Relaxed structures from a DFT study of interstitial H near the interface of Al2O3 on GaN(0001)

They can include metastable forms and reference structures, such as a clean host or a free molecule. Learned potentials proposed many of the starting structures, and made any amorphous part.

A periodic cell (Al52Ga75H5N75O79, charge +1), relaxed in HSE06:
286
Lattice="11.4785 0 0 -0.4415 11.47 0 -0.3313 -0.3754 23.6772" pbc="T T T"
N 7.859 5.5 0.04
N 0.795 10.09 0.037
N 8.74 2.459 0.114
N 2.525 4.009 0.085
N 10.953 4.789 0.131
N 6.539 0.174 0.236
N 0.336 1.691 0.197
N 4.746 6.269 0.171
N 6.959 8.556 0.152
N 3.902 9.365 0.193
N 1.682 7.064 0.258
N 10.044 7.834 0.291
N 9.157 10.889 0.286
Ga 5.16 1.487 0.675
Ga 2.157 2.197 0.707
Ga 7.354 3.741 0.674
Ga 2.543 10.631 0.746
Ga 10.474 3.011 0.774
Ga 4.311 4.473 0.755
Ga 1.223 5.247 0.808
Ga 9.573 6.007 0.805
Ga 6.554 6.752 0.774
Ga 3.478 7.574 0.825
Ga 0.341 8.36 0.836
Ga 5.668 9.831 0.83
Ga 10.967 11.34 0.8
Ga 8.301 0.733 0.852
Ga 8.683 9.085 0.884
N 5.184 1.448 2.665
N 2.112 2.207 2.676
N 10.5 2.977 2.724
N 7.393 3.733 2.675
N 4.306 4.495 2.716
N 1.226 5.267 2.748
N 6.528 6.79 2.732
N 2.539 10.627 2.709
N 10.954 11.378 2.741
N 8.288 0.696 2.779
N 9.61 6.019 2.754
N 3.435 7.566 2.76
N 0.352 8.335 2.77
N 8.721 9.094 2.806
N 5.647 9.858 2.765
Ga 3.431 0.941 3.342
Ga 5.638 3.22 3.332
Ga 6.507 0.19 3.365
Ga 0.352 1.702 3.357
Ga 8.725 2.49 3.368
Ga 2.548 3.981 3.361
Ga 10.939 4.754 3.387
Ga 7.838 5.503 3.36
Ga 4.761 6.277 3.36
Ga 1.671 7.048 3.395
Ga 10.056 7.807 3.389
Ga 6.955 8.571 3.403
Ga 3.866 9.361 3.37
Ga 0.794 10.116 3.401
Ga 9.179 10.887 3.394
N 6.515 0.186 5.316
N 3.422 0.94 5.304
N 0.345 1.697 5.316
N 8.737 2.476 5.326
N 5.639 3.228 5.296
N 2.538 3.988 5.322
N 10.94 4.752 5.342
N 7.845 5.519 5.314
N 4.756 6.293 5.316
N 1.662 7.045 5.344
N 10.059 7.81 5.34
N 6.965 8.588 5.346
N 3.862 9.359 5.322
N 0.782 10.109 5.346
N 9.184 10.883 5.343
Ga 5.184 1.451 5.943
Ga 7.402 3.741 5.948
Ga 4.312 4.503 5.926
Ga 6.528 6.798 5.949
Ga 3.43 7.57 5.949
Ga 5.632 9.871 5.945
Ga 11.389 -0.08 5.985
Ga 8.289 0.685 5.95
Ga 2.1 2.205 5.967
Ga 10.506 2.966 5.974
Ga 1.221 5.263 5.983
Ga 9.607 6.027 5.961
Ga 0.341 8.324 5.981
Ga 8.743 9.095 5.968
Ga 2.542 10.632 5.968
N -0.076 -0.089 7.945
N 8.295 0.675 7.904
N 5.173 1.454 7.896
N 2.091 2.206 7.932
N 10.515 2.956 7.939
N 7.406 3.743 7.904
N 4.309 4.515 7.878
N 9.601 6.024 7.915
N 6.536 6.818 7.899
N 3.424 7.577 7.903
N 0.342 8.316 7.938
N 8.76 9.095 7.922
N 5.628 9.881 7.893
N 2.529 10.633 7.923
N 1.213 5.264 7.96
Ga 6.518 0.196 8.523
Ga 8.733 2.457 8.529
Ga 5.63 3.238 8.497
Ga 2.563 3.983 8.536
Ga 7.838 5.531 8.549
Ga 4.765 6.305 8.486
Ga 6.973 8.624 8.505
Ga 3.864 9.37 8.526
Ga 3.414 0.939 8.566
Ga 0.346 1.675 8.62
Ga 10.9 4.753 8.569
Ga 1.672 7.061 8.564
Ga 10.06 7.791 8.573
Ga 0.783 10.087 8.598
Ga 9.193 10.885 8.564
N 5.619 3.254 10.444
N 4.779 6.327 10.421
N 6.98 8.683 10.444
N 6.503 0.239 10.469
N 3.395 0.944 10.534
N 8.733 2.464 10.47
N 2.591 3.983 10.504
N 10.869 4.752 10.548
N 7.804 5.536 10.518
N 10.062 7.758 10.533
N 3.852 9.387 10.473
N 9.218 10.895 10.516
N 0.344 1.645 10.63
N 1.694 7.038 10.556
N 0.793 10.024 10.568
Ga 7.387 3.724 11.048
Ga 1.214 5.226 10.993
Ga 5.171 1.498 11.079
Ga 10.468 2.938 11.129
Ga 4.363 4.566 11.058
Ga 6.516 6.886 11.052
Ga 3.483 7.601 11.066
Ga 8.77 9.119 11.073
Ga 5.623 9.937 11.068
Ga 8.286 0.678 11.154
Ga 2.111 2.228 11.207
Ga 0.331 8.241 11.235
Ga 2.526 10.62 11.173
Ga 9.527 6.026 11.259
Ga -0.514 11.279 11.281
H 8.303 0.643 12.696
O 1.084 5.046 12.827
O 6.594 7.441 12.817
O 7.289 3.343 12.871
O 4.736 4.714 12.929
O 3.893 7.551 12.881
O 9.077 8.983 12.908
O 5.27 10.094 12.899
O 4.954 1.664 12.966
O 1.856 2.493 13.07
O 10.383 3.006 13.071
O 9.017 6.147 13.12
O -0.247 10.726 13.091
O 2.55 10.895 13.054
O 0.229 7.871 13.164
Al 4.629 -0.078 13.723
Al 5.606 3.23 13.748
Al 8.156 7.694 13.656
Al 0.476 3.621 13.78
Al 5.33 8.444 13.752
Al 8.714 2.887 13.875
Al 4.053 6.091 13.89
Al 0.826 6.385 13.934
Al 10.567 9.215 14.037
Al 1.136 11.154 14.274
Al 2.75 2.446 14.619
H 3.216 9.042 14.632
O 2.442 6.221 14.735
O 8.678 1.321 14.75
O -0.31 5.235 14.805
O 6.931 8.687 14.848
Al 9.313 5.741 14.899
O 4.129 3.526 14.996
O 5.089 6.92 15.022
O 4.051 9.399 14.968
O 5.609 0.355 15.106
O 3.134 0.781 15.143
O 9.615 7.632 15.083
O 0.456 0.788 15.195
O 6.655 2.938 15.228
O 8.952 4.021 15.159
O 0.779 9.639 15.217
O 9.47 10.245 15.208
Al 10.169 0.5 15.368
O 1.292 3.18 15.389
Al 7.073 1.153 15.633
O 7.504 5.944 15.637
Al 7.984 9.654 15.941
Al 6.504 7.342 16.103
Al 7.461 4.216 16.284
Al 4.547 0.833 16.522
Al 2.41 6.461 16.5
Al -0.185 5.041 16.613
O 7.326 11.111 16.6
Al 0.597 1.97 16.673
Al 4.362 3.935 16.73
O 10.324 1.425 16.849
O 2.564 8.197 16.831
Al 4.041 9.151 16.762
O 9.713 5.822 16.933
O 0.74 6.458 16.871
Al 0.967 9.116 16.887
Al 9.612 7.603 17.017
O 7.963 8.27 17.055
O 6.177 1.434 17.236
O 3.82 2.345 17.287
O 5.328 8.06 17.342
O 5.93 4.504 17.364
O 3.243 5.194 17.384
O 10.763 8.903 17.414
O -0.055 3.542 17.52
O 3.983 10.758 17.476
O 8.513 3.817 17.761
Al 9.587 2.472 18.039
Al 7.182 0.374 18.115
O 1.514 1.386 18.114
O 1.552 9.855 18.46
Al 9.056 5.357 18.689
O 8.515 1.212 18.788
Al 3.303 2.324 18.983
O 9.696 7.221 18.971
Al 5.078 7.676 19.072
Al 10.274 9.312 19.106
Al 1.536 -0.022 19.21
Al 5.894 4.636 19.2
O 2.128 3.682 19.331
O 5.916 10.797 19.264
O -0.627 11.021 19.307
Al 0.308 3.489 19.406
O 10.702 4.969 19.435
Al 2.932 5.317 19.376
O 4.648 6.011 19.396
O 1.676 6.643 19.441
O 3.744 8.82 19.376
O 8.684 10.124 19.351
Al 4.103 10.663 19.39
O 10.588 2.197 19.517
O 3.394 0.603 19.602
Al 1.937 8.445 19.644
Al 9.876 0.511 19.697
O 4.8 3.28 19.669
O 7.536 5.203 19.699
Al -0.203 6.668 19.806
O 6.498 8.1 19.938
Al 7.123 9.687 19.878
O 0.11 8.498 20.062
O 1.582 -0.284 21.133
O 6.731 2.105 21.346
O 0.541 3.655 21.312
O 3.052 5.135 21.295
O 3.97 10.614 21.322
O 9.323 0.63 21.421
O 3.397 2.289 21.544
O 5.803 4.782 21.524
O 10.773 6.322 21.547
O 2.039 8.653 21.456
Al 5.238 2.95 21.566
O 8.965 3.861 21.586
O 7.251 9.752 21.641
Al 3.158 0.459 21.685
Al 7.602 5.131 21.655
O 8.018 6.922 21.724
O 4.822 7.646 21.731
O 10.034 9.263 21.738
Al 0.476 9.594 21.769
Al 8.344 2.138 21.906
Al 2.237 3.651 21.879
Al 10.604 4.529 21.931
Al 6.63 8.068 21.897
Al 4.477 5.898 21.991
Al 3.656 9.002 22.024
Al 9.625 7.528 22.145
Al 8.771 10.477 22.148
H 6.246 -0.232 22.895
H -0.019 1.295 22.856
H 1.347 6.714 22.917
N 3.092 0.515 23.653
N 5.257 2.87 23.651

A periodic cell (Al52Ga75H5N75O79, charge +1), relaxed in HSE06:
286
Lattice="11.4785 0 0 -0.4415 11.47 0 -0.3313 -0.3754 23.6772" pbc="T T T"
N 7.86 5.502 0.041
N 0.796 10.095 0.042
N 8.74 2.461 0.119
N 2.524 4.008 0.085
N 10.956 4.789 0.133
N 6.539 0.176 0.242
N 0.337 1.692 0.203
N 4.75 6.27 0.167
N 6.962 8.56 0.155
N 3.905 9.369 0.191
N 1.684 7.066 0.259
N 10.048 7.837 0.287
N 9.158 10.895 0.284
Ga 5.161 1.49 0.68
Ga 2.159 2.198 0.71
Ga 7.353 3.742 0.678
Ga 10.474 3.011 0.778
Ga 4.313 4.473 0.752
Ga 1.226 5.247 0.809
Ga 9.575 6.009 0.802
Ga 6.555 6.755 0.773
Ga 3.482 7.577 0.821
Ga 0.343 8.362 0.835
Ga 5.668 9.833 0.833
Ga 2.546 10.632 0.75
Ga 10.967 11.342 0.805
Ga 8.3 0.734 0.856
Ga 8.686 9.088 0.883
N 5.183 1.446 2.673
N 2.111 2.205 2.682
N 10.498 2.975 2.729
N 7.393 3.732 2.682
N 4.305 4.494 2.718
N 6.528 6.791 2.736
N 2.54 10.625 2.716
N 10.951 11.377 2.747
N 8.286 0.695 2.784
N 1.226 5.266 2.751
N 9.608 6.019 2.754
N 3.436 7.567 2.761
N 0.351 8.334 2.771
N 8.72 9.094 2.808
N 5.645 9.858 2.77
Ga 3.431 0.939 3.347
Ga 5.638 3.219 3.336
Ga 6.505 0.189 3.372
Ga 0.351 1.701 3.362
Ga 8.722 2.487 3.375
Ga 2.548 3.979 3.363
Ga 10.938 4.753 3.385
Ga 7.837 5.502 3.362
Ga 4.761 6.276 3.361
Ga 1.671 7.048 3.394
Ga 10.055 7.806 3.389
Ga 6.954 8.572 3.407
Ga 3.868 9.36 3.377
Ga 0.794 10.115 3.403
Ga 9.175 10.887 3.401
N 6.512 0.182 5.326
N 3.421 0.936 5.312
N 0.343 1.693 5.323
N 8.732 2.468 5.336
N 5.638 3.223 5.303
N 2.538 3.983 5.327
N 10.936 4.749 5.342
N 7.843 5.516 5.319
N 4.754 6.29 5.321
N 1.659 7.042 5.346
N 10.055 7.807 5.342
N 3.863 9.357 5.334
N 0.78 10.106 5.35
N 6.96 8.589 5.355
N 9.175 10.881 5.353
Ga 4.312 4.498 5.929
Ga 11.383 -0.086 5.987
Ga 8.279 0.679 5.969
Ga 5.182 1.446 5.953
Ga 2.1 2.2 5.973
Ga 10.502 2.963 5.973
Ga 7.399 3.737 5.955
Ga 1.218 5.258 5.979
Ga 9.606 6.023 5.963
Ga 6.526 6.796 5.95
Ga 3.426 7.567 5.95
Ga 0.337 8.321 5.98
Ga 8.739 9.091 5.974
Ga 5.631 9.872 5.966
Ga 2.539 10.63 5.974
N -0.087 -0.102 7.946
N 8.275 0.664 7.932
N 5.168 1.447 7.91
N 2.092 2.197 7.942
N 10.509 2.951 7.938
N 7.403 3.736 7.913
N 4.311 4.51 7.883
N 9.601 6.017 7.919
N 6.535 6.814 7.902
N 3.416 7.572 7.911
N 0.335 8.31 7.939
N 8.755 9.087 7.93
N 5.625 9.886 7.925
N 2.525 10.628 7.932
N 1.207 5.255 7.955
Ga 8.732 2.449 8.534
Ga 5.627 3.226 8.511
Ga 2.562 3.981 8.532
Ga 4.765 6.301 8.478
Ga 6.971 8.616 8.519
Ga 3.857 9.366 8.532
Ga 6.497 0.205 8.585
Ga 3.418 0.93 8.582
Ga 0.336 1.664 8.608
Ga 10.898 4.744 8.574
Ga 7.838 5.526 8.551
Ga 1.656 7.048 8.554
Ga 10.055 7.785 8.58
Ga 0.778 10.08 8.602
Ga 9.183 10.875 8.576
N 4.775 6.333 10.42
N 8.737 2.45 10.475
N 5.62 3.244 10.454
N 2.596 3.983 10.498
N 7.806 5.527 10.521
N 10.059 7.746 10.54
N 6.981 8.665 10.458
N 3.843 9.367 10.49
N 9.203 10.881 10.528
N 6.452 0.258 10.564
N 3.389 0.923 10.555
N 0.328 1.626 10.602
N 10.873 4.74 10.559
N 1.676 7.02 10.553
N 0.792 10.011 10.571
Ga 7.395 3.712 11.033
Ga 1.214 5.208 11.015
Ga 3.46 7.573 10.991
Ga 10.474 2.922 11.13
Ga 4.37 4.563 11.054
Ga 6.516 6.866 11.069
Ga 8.768 9.105 11.094
Ga 5.624 9.91 11.084
Ga 8.275 0.673 11.177
Ga 5.097 1.545 11.217
Ga 2.094 2.216 11.154
Ga 0.321 8.233 11.245
Ga 2.521 10.607 11.196
Ga 9.53 6.013 11.27
Ga -0.522 11.266 11.283
H 8.347 0.645 12.717
O 6.578 7.369 12.842
O 7.339 3.329 12.863
O 4.879 4.851 12.856
O 1.129 5.014 12.857
O 3.762 7.459 12.944
O 9.08 8.945 12.923
O 5.303 9.905 12.901
O 4.624 2.123 13.035
O 1.836 2.429 12.986
O 10.425 2.987 13.074
O 9.04 6.118 13.137
O -0.239 10.698 13.078
O 2.567 10.769 13.093
O 0.26 7.841 13.167
H 3.067 7.943 13.414
Al 5.684 3.401 13.708
Al 8.16 7.65 13.67
Al 0.559 3.539 13.782
Al 8.773 2.882 13.862
Al 5.376 8.327 13.876
Al 0.802 6.344 13.962
Al 4.151 10.805 13.977
Al 4.042 5.774 14.139
Al 10.576 9.203 14.067
Al 1.129 11.149 14.286
Al 3.003 2.413 14.351
O 8.66 1.336 14.757
O -0.298 5.205 14.848
O 2.402 6.255 14.795
Al 9.329 5.72 14.93
O 6.978 8.599 14.867
O 5.563 0.428 14.954
O 4.088 3.952 14.957
O 4.225 9.333 14.989
O 0.435 0.793 15.146
O 5.101 6.827 15.057
O 9.648 7.62 15.102
O 3.109 0.77 15.153
O 6.574 2.987 15.234
O 8.937 4.001 15.162
O 0.725 9.641 15.227
O 9.457 10.25 15.204
O 1.469 3.119 15.296
Al 10.164 0.506 15.37
Al 7.029 1.157 15.564
O 7.521 5.93 15.641
Al 7.992 9.622 15.942
Al 6.522 7.302 16.163
Al 7.45 4.212 16.292
Al 4.52 0.84 16.462
O 7.272 11.076 16.535
Al 0.692 2 16.587
Al 2.364 6.518 16.558
Al 4.348 4.038 16.741
Al -0.179 5.079 16.652
Al 4.061 9.143 16.704
O 10.375 1.468 16.814
O 9.698 5.811 16.939
O 0.687 6.538 16.911
O 2.559 8.234 16.868
Al 0.96 9.132 16.895
Al 9.635 7.6 17.044
O 7.976 8.256 17.081
O 6.161 1.41 17.17
O 3.85 2.408 17.196
O 5.929 4.56 17.387
O 3.214 5.257 17.434
O 5.324 8.034 17.358
O 10.75 8.934 17.429
O 3.982 10.763 17.436
O 0.055 3.564 17.473
O 8.511 3.807 17.76
Al 9.575 2.45 18.002
Al 7.165 0.349 18.053
O 1.567 1.407 18.084
O 1.546 9.876 18.472
O 8.514 1.176 18.722
Al 9.058 5.348 18.695
Al 3.285 2.323 18.893
O 9.702 7.207 18.972
Al 5.069 7.686 19.087
Al 10.287 9.344 19.116
Al 1.548 0.002 19.204
Al 5.889 4.646 19.228
O 5.915 10.798 19.236
O 2.141 3.68 19.336
O -0.62 11.056 19.304
Al 0.321 3.486 19.37
O 10.723 4.968 19.399
Al 2.929 5.325 19.398
O 4.646 6.022 19.439
O 3.743 8.834 19.399
O 8.692 10.132 19.368
Al 4.097 10.672 19.359
O 10.574 2.213 19.477
O 1.677 6.655 19.457
O 3.407 0.624 19.578
O 4.791 3.277 19.646
Al 1.938 8.462 19.646
Al 9.867 0.523 19.684
O 7.544 5.2 19.708
Al -0.198 6.671 19.8
O 6.498 8.113 19.945
Al 7.12 9.701 19.878
O 0.108 8.508 20.066
O 1.59 -0.266 21.132
O 6.733 2.11 21.341
O 0.54 3.643 21.3
O 3.045 5.135 21.307
O 3.973 10.632 21.316
O 9.319 0.644 21.41
O 5.803 4.775 21.514
O 10.768 6.313 21.536
O 2.037 8.667 21.462
O 3.412 2.29 21.57
Al 5.23 2.943 21.552
O 8.97 3.862 21.588
O 7.247 9.767 21.643
Al 3.168 0.469 21.688
Al 7.606 5.133 21.657
O 8.018 6.927 21.728
O 4.824 7.654 21.738
O 10.036 9.272 21.742
Al 0.481 9.609 21.772
Al 8.341 2.145 21.911
Al 2.237 3.643 21.873
Al 10.612 4.521 21.932
Al 6.632 8.078 21.897
Al 4.479 5.902 21.982
Al 3.66 9.016 22.015
Al 9.629 7.53 22.138
Al 8.771 10.487 22.142
H 6.244 -0.231 22.901
H -0.017 1.297 22.862
H 1.35 6.714 22.918
N 3.093 0.515 23.661
N 5.261 2.87 23.658

A periodic cell (Al52Ga75H5N75O79, net moment 1 μB), relaxed in HSE06:
286
Lattice="11.4785 0 0 -0.4415 11.47 0 -0.3313 -0.3754 23.6772" pbc="T T T"
N 7.859 5.504 0.045
N 0.793 10.094 0.041
N 8.739 2.463 0.119
N 2.523 4.011 0.081
N 10.953 4.791 0.129
N 6.537 0.178 0.24
N 0.335 1.694 0.2
N 4.746 6.272 0.174
N 6.961 8.561 0.156
N 3.903 9.371 0.19
N 1.682 7.068 0.26
N 10.043 7.838 0.293
N 9.155 10.896 0.283
Ga 5.158 1.49 0.678
Ga 2.158 2.201 0.706
Ga 7.352 3.744 0.678
Ga 2.544 10.633 0.746
Ga 10.474 3.015 0.777
Ga 4.309 4.475 0.753
Ga 1.224 5.248 0.806
Ga 9.574 6.01 0.804
Ga 6.554 6.757 0.774
Ga 3.479 7.58 0.822
Ga 0.34 8.363 0.837
Ga 5.666 9.834 0.831
Ga 10.965 11.343 0.802
Ga 8.299 0.736 0.855
Ga 8.683 9.09 0.885
N 5.182 1.448 2.669
N 2.11 2.208 2.677
N 10.499 2.979 2.727
N 7.393 3.735 2.679
N 4.304 4.497 2.716
N 1.225 5.269 2.748
N 6.528 6.793 2.735
N 2.538 10.628 2.711
N 10.951 11.38 2.744
N 8.285 0.698 2.781
N 9.609 6.021 2.755
N 3.434 7.569 2.759
N 0.351 8.337 2.771
N 8.72 9.097 2.809
N 5.645 9.861 2.767
Ga 3.43 0.942 3.346
Ga 5.637 3.222 3.335
Ga 6.505 0.191 3.371
Ga 0.351 1.703 3.362
Ga 8.723 2.49 3.374
Ga 2.546 3.982 3.364
Ga 10.939 4.756 3.39
Ga 7.837 5.505 3.363
Ga 4.76 6.279 3.36
Ga 1.67 7.05 3.397
Ga 10.055 7.809 3.392
Ga 6.953 8.574 3.408
Ga 3.866 9.363 3.376
Ga 0.793 10.118 3.404
Ga 9.176 10.889 3.402
N 6.513 0.185 5.321
N 3.42 0.939 5.306
N 0.344 1.696 5.319
N 8.734 2.473 5.33
N 5.639 3.227 5.296
N 2.536 3.987 5.323
N 10.938 4.753 5.344
N 7.843 5.52 5.315
N 4.755 6.293 5.314
N 1.66 7.046 5.345
N 10.057 7.811 5.342
N 3.863 9.36 5.327
N 0.78 10.109 5.348
N 9.179 10.884 5.349
N 6.961 8.591 5.351
Ga 4.312 4.503 5.928
Ga 11.386 -0.082 5.993
Ga 8.283 0.684 5.966
Ga 5.182 1.451 5.953
Ga 2.1 2.203 5.975
Ga 10.504 2.965 5.977
Ga 7.401 3.741 5.956
Ga 1.22 5.264 5.989
Ga 9.605 6.027 5.967
Ga 6.526 6.798 5.954
Ga 3.429 7.57 5.954
Ga 0.34 8.324 5.988
Ga 8.74 9.095 5.977
Ga 5.63 9.874 5.964
Ga 2.541 10.632 5.978
N -0.081 -0.094 7.949
N 8.284 0.67 7.92
N 5.169 1.454 7.9
N 2.092 2.201 7.937
N 10.512 2.953 7.937
N 7.406 3.742 7.906
N 4.31 4.514 7.871
N 9.599 6.024 7.917
N 6.535 6.816 7.899
N 3.422 7.576 7.903
N 0.34 8.316 7.942
N 8.758 9.092 7.926
N 5.626 9.886 7.912
N 2.527 10.631 7.926
N 1.211 5.263 7.962
Ga 8.731 2.454 8.539
Ga 5.627 3.237 8.512
Ga 2.57 3.981 8.537
Ga 4.762 6.302 8.494
Ga 6.971 8.619 8.52
Ga 3.858 9.365 8.543
Ga 6.503 0.207 8.566
Ga 3.419 0.933 8.584
Ga 0.342 1.671 8.624
Ga 10.895 4.749 8.572
Ga 7.835 5.53 8.562
Ga 1.672 7.062 8.573
Ga 10.059 7.79 8.585
Ga 0.784 10.086 8.613
Ga 9.188 10.881 8.579
N 5.622 3.259 10.438
N 4.775 6.325 10.415
N 6.981 8.672 10.45
N 6.473 0.259 10.519
N 3.391 0.929 10.542
N 8.736 2.457 10.474
N 2.595 3.981 10.499
N 10.863 4.744 10.547
N 7.806 5.533 10.526
N 10.062 7.755 10.54
N 3.846 9.377 10.483
N 9.212 10.887 10.525
N 0.336 1.637 10.62
N 1.69 7.035 10.559
N 0.796 10.021 10.578
Ga 1.207 5.223 10.973
Ga 10.469 2.929 11.139
Ga 7.387 3.717 11.054
Ga 4.381 4.57 11.1
Ga 6.504 6.872 11.08
Ga 3.485 7.587 11.094
Ga 8.765 9.112 11.094
Ga 5.623 9.926 11.069
Ga 8.275 0.676 11.173
Ga 5.127 1.536 11.184
Ga 2.111 2.218 11.185
Ga 2.534 10.613 11.208
Ga 9.525 6.024 11.272
Ga 0.331 8.24 11.252
Ga -0.516 11.272 11.294
H 8.336 0.626 12.711
H 2.763 5.11 12.706
O 1.025 5.039 12.827
O 6.601 7.411 12.834
O 7.34 3.319 12.869
O 4.97 4.829 12.913
O 3.906 7.526 12.888
O 9.084 8.971 12.923
O 5.328 10.002 12.885
O 4.731 2.008 12.956
O 1.837 2.478 13.022
O 10.403 2.994 13.082
O 9.039 6.14 13.137
O -0.242 10.717 13.094
O 2.559 10.837 13.094
O 0.223 7.862 13.164
Al 5.643 3.328 13.748
Al 8.153 7.682 13.667
Al 0.511 3.566 13.801
Al 5.302 8.384 13.81
Al 8.743 2.892 13.889
Al 4.04 6.056 13.89
Al 0.823 6.396 13.96
Al 4.16 10.883 13.954
Al 10.575 9.214 14.067
Al 1.135 11.139 14.307
Al 2.901 2.405 14.465
O 8.667 1.33 14.762
O -0.288 5.236 14.843
O 2.42 6.23 14.758
Al 9.336 5.741 14.918
O 6.973 8.624 14.857
O 5.543 0.483 14.992
O 4.124 3.655 14.973
O 4.261 9.424 14.987
O 5.079 6.865 15.056
O 9.644 7.628 15.107
O 0.432 0.785 15.178
O 3.067 0.756 15.201
O 6.657 2.978 15.234
O 8.97 4.024 15.176
O 0.713 9.628 15.236
O 9.452 10.252 15.22
O 1.392 3.135 15.338
Al 10.161 0.506 15.378
Al 7.032 1.171 15.587
O 7.529 5.947 15.665
Al 7.971 9.639 15.939
Al 6.496 7.323 16.119
Al 7.464 4.227 16.291
Al 4.511 0.85 16.49
Al 2.426 6.51 16.503
Al 0.655 1.992 16.625
Al -0.154 5.094 16.645
O 7.262 11.092 16.551
Al 4.341 3.984 16.712
Al 4.076 9.166 16.674
O 10.352 1.47 16.833
O 0.744 6.539 16.885
O 2.593 8.23 16.854
Al 0.972 9.086 16.89
O 9.729 5.833 16.965
Al 9.615 7.616 17.028
O 7.97 8.281 17.086
O 6.156 1.432 17.199
O 3.828 2.383 17.267
O 5.92 4.527 17.37
O 3.224 5.228 17.412
O 5.33 8.058 17.355
O 10.761 8.91 17.441
O 0.029 3.579 17.501
O 3.982 10.766 17.461
O 8.512 3.825 17.772
Al 9.564 2.462 18.021
Al 7.153 0.361 18.07
O 1.526 1.408 18.12
O 1.547 9.858 18.474
O 8.504 1.184 18.743
Al 9.06 5.364 18.701
Al 3.294 2.327 18.952
O 9.695 7.222 19.005
Al 5.069 7.688 19.07
Al 10.277 9.322 19.12
Al 1.537 -0.014 19.206
Al 5.887 4.643 19.196
O 5.911 10.8 19.252
O -0.629 11.038 19.311
Al 0.314 3.483 19.38
O 2.138 3.686 19.356
O 10.71 4.969 19.443
Al 2.928 5.33 19.376
O 4.646 6.02 19.42
O 3.744 8.825 19.425
O 8.687 10.13 19.376
Al 4.092 10.664 19.361
O 10.564 2.212 19.494
O 1.669 6.652 19.46
O 3.395 0.613 19.6
Al 9.863 0.515 19.684
O 4.803 3.281 19.672
O 7.532 5.205 19.708
Al 1.939 8.456 19.652
Al -0.202 6.675 19.819
O 6.49 8.108 19.948
Al 7.114 9.695 19.875
O 0.109 8.51 20.084
O 1.582 -0.275 21.137
O 0.536 3.637 21.31
O 3.046 5.144 21.305
O 3.974 10.63 21.326
O 9.317 0.641 21.415
O 6.731 2.109 21.353
O 5.801 4.782 21.538
O 2.036 8.659 21.471
O 3.405 2.292 21.56
Al 5.234 2.953 21.557
O 8.962 3.865 21.59
O 10.775 6.322 21.558
O 7.241 9.763 21.643
Al 3.163 0.465 21.68
Al 7.598 5.135 21.655
O 8.015 6.926 21.731
O 4.825 7.649 21.749
O 10.028 9.269 21.748
Al 0.476 9.6 21.77
Al 8.342 2.144 21.911
Al 2.236 3.65 21.865
Al 10.607 4.525 21.924
Al 6.627 8.075 21.896
Al 4.475 5.903 21.989
Al 3.66 9.012 22.011
Al 9.624 7.532 22.145
Al 8.765 10.485 22.141
H 6.242 -0.229 22.898
H -0.019 1.299 22.859
H 1.347 6.719 22.919
N 3.091 0.518 23.657
N 5.258 2.872 23.659
